Relaxed structures: P63/mmc NbSe2(0001) on F-43m HfPdSn(110)

8 cells of NbSe2(0001) on 3 of HfPdSn(110), with [1-100] along [001]; the film is strained by +4.9% and −3.6% in the plane and −0.1% along its normal. The learned potential PET-MAD placed the film on the substrate, for up to three pairs of terminations. DFT then relaxed up to 6 Å on each side of the interface, with the rest of the substrate held and the rest of the film rigid, and the same atoms of each slab alone.

The interface (30 Hf, 16 Nb, 30 Pd, 32 Se and 30 Sn atoms), relaxed in r2SCAN+rVV10:
138
Lattice="0 6.301 0 -13.3665 0 0 0 0 46.08" pbc="T T F"
Sn -11.137 6.199 6.978
Sn -6.681 6.199 6.978
Sn -2.226 6.199 6.978
Pd -8.91 1.553 7.258
Pd -4.455 1.553 7.258
Pd 0.001 1.553 7.258
Hf -11.135 3.116 7.29
Hf -6.679 3.116 7.29
Hf -2.224 3.116 7.29
Hf -13.364 0.003 9.358
Hf -8.909 0.003 9.358
Hf -4.453 0.003 9.358
Sn -8.911 3.163 9.409
Sn -4.456 3.163 9.409
Sn 0 3.163 9.409
Pd -11.139 4.73 9.434
Pd -6.684 4.73 9.434
Pd -2.228 4.73 9.434
Sn -11.139 0 11.636
Sn -6.683 0 11.636
Sn -2.228 0 11.636
Pd -8.911 1.575 11.636
Pd -4.456 1.575 11.636
Pd 0 1.575 11.636
Hf -11.139 3.151 11.636
Hf -6.683 3.151 11.636
Hf -2.228 3.151 11.636
Hf -8.911 0 13.864
Hf -4.456 0 13.864
Hf 0 0 13.864
Sn -8.911 3.151 13.864
Sn -4.456 3.151 13.864
Sn 0 3.151 13.864
Pd -11.139 4.726 13.864
Pd -6.683 4.726 13.864
Pd -2.228 4.726 13.864
Sn -11.139 0 16.091
Sn -6.683 0 16.091
Sn -2.228 0 16.091
Pd -8.911 1.575 16.091
Pd -4.456 1.575 16.091
Pd 0 1.575 16.091
Hf -11.139 3.151 16.091
Hf -6.683 3.151 16.091
Hf -2.228 3.151 16.091
Hf -8.911 0 18.319
Hf -4.456 0 18.319
Hf 0 0 18.319
Sn -8.911 3.151 18.319
Sn -4.456 3.151 18.319
Sn 0 3.151 18.319
Pd -11.139 4.726 18.319
Pd -6.683 4.726 18.319
Pd -2.228 4.726 18.319
Sn -11.139 0 20.547
Sn -6.683 0 20.547
Sn -2.228 0 20.547
Pd -8.911 1.575 20.547
Pd -4.456 1.575 20.547
Pd 0 1.575 20.547
Hf -11.139 3.151 20.547
Hf -6.683 3.151 20.547
Hf -2.228 3.151 20.547
Pd -6.683 4.715 22.743
Hf 0 0.005 22.801
Sn -8.928 3.141 22.768
Sn -4.439 3.141 22.768
Sn 0 3.15 22.777
Pd -11.146 4.731 22.783
Pd -2.221 4.731 22.782
Hf -8.92 6.288 22.772
Hf -4.447 6.288 22.772
Sn -6.683 0.029 24.938
Hf -6.683 3.106 24.913
Sn -11.144 0.036 25.028
Sn -2.223 0.036 25.027
Pd -8.918 1.54 25.007
Pd -4.449 1.54 25.007
Pd 0 1.591 25.043
Hf -11.145 3.146 25.002
Hf -2.222 3.146 25.001
Sn -8.89 3.301 26.963
Sn -4.476 3.301 26.962
Pd -6.683 4.778 27.025
Sn 0 3.374 27.059
Pd -11.107 4.818 27.152
Pd -2.259 4.819 27.152
Hf -8.81 0.024 27.473
Hf -4.556 0.023 27.473
Hf -0.001 0.103 27.484
Se -8.4 2.004 29.344
Se -4.962 2.004 29.344
Se -11.771 1.895 29.521
Se -1.589 1.896 29.519
Se -6.681 5.16 29.471
Se -10.175 5.128 29.571
Se -3.186 5.128 29.57
Se -13.363 5.139 29.814
Nb -6.681 3.017 31.043
Nb -8.383 6.233 31.084
Nb -4.979 6.234 31.083
Nb -10.034 2.974 31.154
Nb -3.326 2.974 31.153
Nb -13.364 2.963 31.301
Nb -11.683 6.288 31.358
Nb -1.678 6.288 31.357
Se -8.307 1.95 32.741
Se -5.054 1.95 32.741
Se -6.68 5.112 32.689
Se -9.949 5.079 32.804
Se -3.412 5.079 32.803
Se -11.638 2.009 32.936
Se -1.724 2.008 32.935
Se -13.364 5.086 32.941
Se -13.364 0.822 35.854
Se -10.022 0.822 35.854
Se -6.681 0.822 35.854
Se -3.339 0.822 35.854
Se -11.693 3.972 35.854
Se -8.351 3.972 35.854
Se -5.01 3.972 35.854
Se -1.668 3.972 35.854
Nb -13.362 2.889 37.489
Nb -10.021 2.889 37.489
Nb -6.679 2.889 37.489
Nb -3.337 2.889 37.489
Nb -11.691 6.04 37.489
Nb -8.35 6.04 37.489
Nb -5.008 6.04 37.489
Nb -1.666 6.04 37.489
Se -10.024 0.827 39.146
Se -6.682 0.827 39.146
Se -3.34 0.827 39.146
Se 0.001 0.827 39.146
Se -11.694 3.978 39.146
Se -8.353 3.978 39.146
Se -5.011 3.978 39.146
Se -1.67 3.978 39.146

The strained slab of P63/mmc NbSe2(0001) alone (16 Nb and 32 Se atoms), relaxed in r2SCAN+rVV10:
48
Lattice="0 6.301 0 -13.3665 0 0 0 0 23.04" pbc="T T F"
Se -11.693 1.894 6.699
Se -8.351 1.893 6.699
Se -5.008 1.893 6.699
Se -1.668 1.892 6.699
Se -13.363 5.043 6.698
Se -10.021 5.044 6.7
Se -6.68 5.043 6.699
Se -3.339 5.044 6.699
Nb -10.023 2.974 8.364
Nb -6.68 2.972 8.364
Nb -3.339 2.977 8.364
Nb 0.001 2.976 8.364
Nb -11.695 6.125 8.364
Nb -8.349 6.127 8.364
Nb -5.011 6.125 8.364
Nb -1.668 6.123 8.364
Se -11.694 1.893 10.013
Se -8.352 1.893 10.014
Se -5.009 1.892 10.014
Se -1.669 1.892 10.012
Se -13.364 5.043 10.014
Se -10.022 5.044 10.012
Se -6.681 5.042 10.013
Se -3.339 5.044 10.013
Se -10.028 0.755 12.988
Se -6.687 0.755 12.988
Se -3.345 0.755 12.988
Se -0.004 0.755 12.988
Se -11.699 3.905 12.988
Se -8.358 3.905 12.988
Se -5.016 3.905 12.988
Se -1.674 3.905 12.988
Nb -10.027 2.822 14.622
Nb -6.685 2.822 14.622
Nb -3.343 2.822 14.622
Nb -0.002 2.822 14.622
Nb -11.697 5.973 14.622
Nb -8.356 5.973 14.622
Nb -5.014 5.973 14.622
Nb -1.673 5.973 14.622
Se -10.03 0.76 16.279
Se -6.688 0.76 16.279
Se -3.346 0.76 16.279
Se -0.005 0.76 16.279
Se -11.701 3.911 16.279
Se -8.359 3.911 16.279
Se -5.017 3.911 16.279
Se -1.676 3.911 16.279
